Relaxed crystal structures

YFe4Si2 (Pnnm), relaxed in r2SCAN:
{"group": "Pnnm", "cell": {"a": 6.528, "b": 7.627, "c": 4.002}, "sites": [["Y", "2a", 0, 0, 0], ["Fe", "4g", 0.1472, 0.3772, 0], ["Fe", "4g", 0.4434, 0.1518, 0], ["Si", "4g", 0.2451, 0.6845, 0]]}

YFe4Si2 (Pnnm), no spin, relaxed in r2SCAN:
{"group": "Pnnm", "cell": {"a": 6.806, "b": 7.25, "c": 3.674}, "sites": [["Y", "2a", 0, 0, 0], ["Fe", "4g", 0.146, 0.407, 0], ["Fe", "4g", 0.4338, 0.1473, 0], ["Si", "4g", 0.2646, 0.706, 0]]}

HfFe2Si2 (Pbcm), relaxed in r2SCAN:
{"group": "Pbcm", "cell": {"a": 7.42, "b": 7.1, "c": 4.992}, "sites": [["Hf", "4d", 0.2476, 0.1005, 0.25], ["Fe", "4c", 0.6135, 0.25, 0], ["Fe", "4d", 0.1103, 0.4865, 0.25], ["Si", "4c", 0.9425, 0.25, 0], ["Si", "4d", 0.4162, 0.4501, 0.25]]}

LuFe4Ge2 (Pnnm), relaxed in r2SCAN:
{"group": "Pnnm", "cell": {"a": 6.634, "b": 7.613, "c": 4.055}, "sites": [["Lu", "2a", 0, 0, 0], ["Fe", "4g", 0.1406, 0.3756, 0], ["Fe", "4g", 0.4375, 0.1474, 0], ["Ge", "4g", 0.2544, 0.6839, 0]]}

PrFe4B4 (P42/n), relaxed in r2SCAN:
{"group": "P4_2/n", "origin": 2, "cell": {"a": 7.146, "c": 3.865}, "sites": [["Pr", "2a", 0.25, 0.25, 0.25], ["Fe", "8g", 0.1153, 0.6338, 0.1356], ["B", "8g", 0.0504, 0.9174, 0.1393]]}

RbFe2Te3 (Cmcm), relaxed in r2SCAN:
{"group": "Cmcm", "cell": {"a": 10.099, "b": 12.85, "c": 6.084}, "sites": [["Rb", "4c", 0, 0.1585, 0.25], ["Fe", "8e", 0.3643, 0, 0], ["Te", "4c", 0, 0.6271, 0.25], ["Te", "8g", 0.2249, 0.8838, 0.25]]}
